Relaxed surfaces of SrBa2Ir2O9 (P63/mmc)

Miller indices refer to the conventional cell with roughly a = 5.7 Å, c = 14.1 Å. A slab's termination, or an adsorbate's site, needn't be the most stable one. Unless it was free, the lattice is the bulk crystal's, which may come from another functional.

A (0001) slab (8 Ba, 8 Ir, 36 O and 4 Sr atoms), relaxed in r2SCAN:
56
Lattice="5.7237 0 0 0 9.8917 0 0 0 27.699" pbc="T T F"
O 1.406 0.8 8.083
O 4.318 0.8 8.083
Ba 0 3.287 8.133
O 2.862 3.31 8.084
O 1.456 5.746 8.083
O 4.268 5.746 8.083
Ba 2.862 8.233 8.133
O 0 8.256 8.084
Ir 2.862 4.934 8.947
Ir 0 9.88 8.947
O 0 1.502 10.349
Sr 2.862 1.639 10.337
O 2.862 6.448 10.349
Sr 0 6.584 10.337
O 1.554 4.18 10.353
O 4.17 4.18 10.353
O 1.308 9.126 10.353
O 4.416 9.126 10.353
Ir 2.862 4.94 11.734
Ir 0 9.886 11.734
O 1.412 0.812 12.608
O 4.312 0.812 12.608
O 2.862 3.313 12.615
O 1.45 5.758 12.608
O 4.273 5.758 12.608
O 0 8.259 12.615
Ba 0 3.295 12.796
Ba 2.862 8.241 12.796
Ba 2.862 1.651 14.903
Ba 0 6.597 14.903
O 0 1.633 15.084
O 1.45 4.133 15.091
O 4.273 4.133 15.091
O 2.862 6.579 15.084
O 1.412 9.079 15.091
O 4.312 9.079 15.091
Ir 0 0.006 15.965
Ir 2.862 4.952 15.965
O 1.308 0.766 17.346
O 4.416 0.766 17.346
O 2.862 3.444 17.35
O 1.554 5.712 17.346
O 4.17 5.712 17.346
O 0 8.39 17.35
Sr 0 3.307 17.362
Sr 2.862 8.253 17.362
Ir 0 0.012 18.752
Ir 2.862 4.958 18.752
O 0 1.636 19.615
Ba 2.862 1.659 19.566
O 1.456 4.145 19.616
O 4.268 4.145 19.616
Ba 0 6.605 19.566
O 2.862 6.582 19.615
O 1.406 9.091 19.616
O 4.318 9.091 19.616

A (10-11) slab (24 Ba, 24 Ir, 108 O and 12 Sr atoms), relaxed in r2SCAN:
168
Lattice="11.4283 0 0 2.8667 14.8602 0 0 0 30.5939" pbc="T T F"
O 4.306 12.839 8.018
O 7.097 12.838 8.018
O 10.02 12.839 8.018
O 12.811 12.838 8.018
O 5.687 0.328 8.09
O 11.401 0.328 8.09
Sr 2.837 0.219 8.263
Sr 8.551 0.219 8.263
Ir 2.844 13.38 8.964
Ir 8.558 13.38 8.964
O 1.441 2.258 9.422
O 4.23 2.259 9.422
O 7.155 2.258 9.422
O 9.944 2.259 9.422
Ba 2.838 4.587 9.54
Ba 8.552 4.587 9.54
O 5.694 4.946 9.474
O 11.408 4.946 9.474
Ir 5.692 1.214 9.879
Ir 11.406 1.214 9.879
O 2.846 11.958 10.208
O 8.56 11.958 10.208
O 4.144 14.487 10.186
O 7.259 14.486 10.189
O 9.859 14.487 10.186
O 12.973 14.486 10.19
Ba 5.7 12.052 10.329
Ba 11.414 12.052 10.329
O 5.698 9.374 10.989
O 11.412 9.374 10.989
O 4.38 6.86 11.077
O 7.016 6.857 11.081
O 10.094 6.86 11.077
O 12.73 6.857 11.081
Ba 2.841 9.457 11.196
Ba 8.555 9.457 11.196
Ir 5.696 5.323 11.265
Ir 11.41 5.323 11.265
O 5.692 1.52 11.72
O 11.407 1.52 11.72
O 1.407 4.209 11.76
O 4.266 4.213 11.761
O 7.121 4.209 11.76
O 9.98 4.213 11.761
Ba 2.833 1.685 11.875
Ba 8.547 1.685 11.875
Ir 5.698 7.935 12.179
Ir 11.412 7.935 12.179
Sr 2.838 13.758 12.597
Sr 8.552 13.758 12.597
O 4.277 11.351 12.672
O 7.114 11.355 12.673
O 9.991 11.351 12.672
O 12.828 11.355 12.673
O 5.691 13.698 12.768
O 11.405 13.698 12.768
O 5.695 6.14 13.152
O 11.409 6.14 13.152
Sr 2.839 6.048 13.274
Sr 8.553 6.048 13.274
O 4.287 8.494 13.263
O 7.108 8.496 13.262
O 10.001 8.494 13.263
O 12.822 8.495 13.262
Ir 5.694 11.896 13.736
Ir 11.408 11.896 13.736
Ba 5.688 3.204 14.033
Ba 11.402 3.204 14.033
O 1.41 0.747 14.144
O 4.244 0.746 14.143
O 7.124 0.747 14.144
O 9.958 0.746 14.143
O 2.829 3.332 14.128
O 8.543 3.332 14.128
Ir 5.693 14.522 14.641
Ir 11.407 14.522 14.641
O 4.403 12.962 14.896
O 6.984 12.963 14.896
O 10.117 12.962 14.896
O 12.698 12.963 14.896
Ba 2.835 10.371 14.965
Ba 8.549 10.371 14.965
O 5.695 10.517 14.969
O 11.409 10.517 14.969
O 2.828 7.642 15.625
O 8.543 7.642 15.625
Ba 5.688 7.788 15.629
Ba 11.403 7.788 15.629
O 1.539 5.196 15.698
O 4.121 5.197 15.698
O 7.253 5.196 15.698
O 9.835 5.197 15.698
Ir 2.83 3.637 15.953
Ir 8.544 3.637 15.952
O 1.413 2.553 16.451
O 4.247 2.552 16.45
O 7.127 2.553 16.451
O 9.961 2.552 16.45
O 5.694 14.827 16.466
O 11.409 14.827 16.466
Ba 5.682 0.095 16.56
Ba 11.397 0.095 16.56
Ir 2.829 6.263 16.858
Ir 8.543 6.263 16.858
O 4.236 9.665 17.331
O 7.13 9.663 17.332
O 9.95 9.665 17.331
O 12.844 9.664 17.332
Sr 5.685 12.111 17.32
Sr 11.399 12.111 17.32
O 2.828 12.019 17.442
O 8.543 12.019 17.442
O 2.832 4.461 17.826
O 8.546 4.461 17.826
O 1.41 6.804 17.921
O 4.247 6.808 17.922
O 7.124 6.804 17.921
O 9.961 6.808 17.922
Sr 5.685 4.401 17.996
Sr 11.399 4.401 17.996
Ir 2.825 10.224 18.415
Ir 8.54 10.224 18.415
Ba 2.824 1.614 18.719
Ba 8.538 1.614 18.719
O 4.257 13.946 18.833
O 7.116 13.95 18.834
O 9.971 13.946 18.833
O 12.83 13.95 18.834
O 5.678 1.779 18.873
O 11.392 1.779 18.873
Ir 2.828 12.836 19.329
Ir 8.542 12.836 19.329
Ba 5.682 8.702 19.398
Ba 11.396 8.702 19.398
O 4.143 11.299 19.517
O 7.222 11.302 19.513
O 9.857 11.299 19.517
O 12.936 11.302 19.513
O 2.825 8.785 19.605
O 8.54 8.785 19.605
Ba 2.823 6.107 20.265
Ba 8.538 6.107 20.265
O 1.265 3.673 20.404
O 4.379 3.672 20.408
O 6.979 3.673 20.404
O 10.093 3.672 20.408
O 5.677 6.201 20.386
O 11.391 6.201 20.386
Ir 5.679 2.085 20.714
Ir 11.393 2.085 20.714
O 2.829 13.213 21.12
O 8.544 13.213 21.12
Ba 5.685 13.572 21.054
Ba 11.399 13.572 21.054
O 1.427 1.04 21.171
O 4.216 1.041 21.172
O 7.141 1.04 21.171
O 9.93 1.041 21.172
Ir 5.679 4.779 21.63
Ir 11.393 4.779 21.629
Sr 2.819 3.08 22.331
Sr 8.534 3.08 22.331
O 5.683 2.971 22.504
O 11.398 2.971 22.504
O 1.426 5.321 22.576
O 4.218 5.32 22.576
O 7.14 5.321 22.576
O 9.932 5.32 22.576

A (10-10) slab (16 Ba, 16 Ir, 72 O and 8 Sr atoms), relaxed in r2SCAN:
112
Lattice="5.7237 0 0 0 14.01 0 0 0 33.9352" pbc="T T F"
O 0 8.225 7.944
O 0 12.799 7.942
O 0 3.506 8.049
Ba 2.862 8.014 8.124
Ba 2.862 13.01 8.122
Sr 2.862 3.506 8.319
O 1.469 1.26 8.708
O 4.255 1.26 8.708
O 1.469 5.753 8.709
O 4.255 5.753 8.709
O 1.338 10.513 8.841
O 4.385 10.513 8.841
Ir 0 2.091 9.473
Ir 0 4.922 9.473
Ir 0 9.142 9.53
Ir 0 11.883 9.529
O 1.29 3.506 10.264
O 4.433 3.506 10.264
O 1.427 8.255 10.358
O 4.296 8.255 10.358
O 1.427 12.77 10.356
O 4.296 12.77 10.356
O 0 1.234 11.123
O 0 5.778 11.123
O 0 10.513 11.058
Sr 2.862 10.513 11.203
Ba 2.862 1.035 11.255
Ba 2.862 5.977 11.255
Sr 0 3.505 12.799
Ba 0 8.101 12.823
Ba 0 12.923 12.823
O 2.862 8.247 12.874
O 2.862 12.775 12.872
O 2.862 3.505 12.994
O 1.446 1.243 13.671
O 4.278 1.243 13.671
O 1.446 5.767 13.67
O 4.278 5.767 13.67
O 1.567 10.511 13.765
O 4.156 10.511 13.765
Ir 2.862 2.114 14.493
Ir 2.862 4.896 14.493
Ir 2.862 9.119 14.509
Ir 2.862 11.905 14.508
O 1.572 3.505 15.239
O 4.152 3.505 15.239
O 1.447 8.245 15.321
O 4.277 8.245 15.321
O 1.447 12.778 15.32
O 4.277 12.778 15.32
O 2.862 10.512 15.999
Ba 0 1.051 16.127
O 2.862 1.237 16.123
O 2.862 5.773 16.121
Ba 0 5.956 16.127
Sr 0 10.509 16.144
Sr 2.862 3.501 17.791
Ba 2.862 8.054 17.808
O 0 8.237 17.814
O 0 12.773 17.813
Ba 2.862 12.959 17.808
O 0 3.498 17.936
O 1.415 1.232 18.616
O 4.309 1.232 18.616
O 1.415 5.765 18.614
O 4.308 5.765 18.614
O 1.29 10.505 18.696
O 4.434 10.505 18.696
Ir 0 2.105 19.428
Ir 0 4.891 19.427
Ir 0 9.114 19.442
Ir 0 11.896 19.442
O 1.295 3.499 20.171
O 4.429 3.499 20.171
O 1.416 8.243 20.265
O 4.308 8.243 20.265
O 1.416 12.767 20.264
O 4.307 12.767 20.264
O 0 10.505 20.941
Ba 2.862 1.087 21.112
O 0 1.235 21.063
O 0 5.763 21.061
Ba 2.862 5.909 21.112
Sr 2.862 10.505 21.137
Sr 0 3.497 22.732
Ba 0 8.033 22.68
Ba 0 12.975 22.68
O 2.862 8.232 22.812
O 2.862 12.776 22.813
O 2.862 3.497 22.877
O 1.434 1.24 23.579
O 4.289 1.24 23.579
O 1.435 5.755 23.577
O 4.289 5.755 23.577
O 1.572 10.504 23.671
O 4.152 10.504 23.671
Ir 2.862 2.127 24.406
Ir 2.862 4.868 24.405
Ir 2.862 9.088 24.462
Ir 2.862 11.919 24.462
O 1.524 3.498 25.094
O 4.2 3.498 25.094
O 1.393 8.257 25.227
O 4.331 8.257 25.227
O 1.393 12.75 25.227
O 4.331 12.75 25.227
Sr 0 10.504 25.616
Ba 0 1 25.813
Ba 0 5.996 25.811
O 2.862 10.504 25.886
O 2.862 1.211 25.993
O 2.862 5.785 25.991
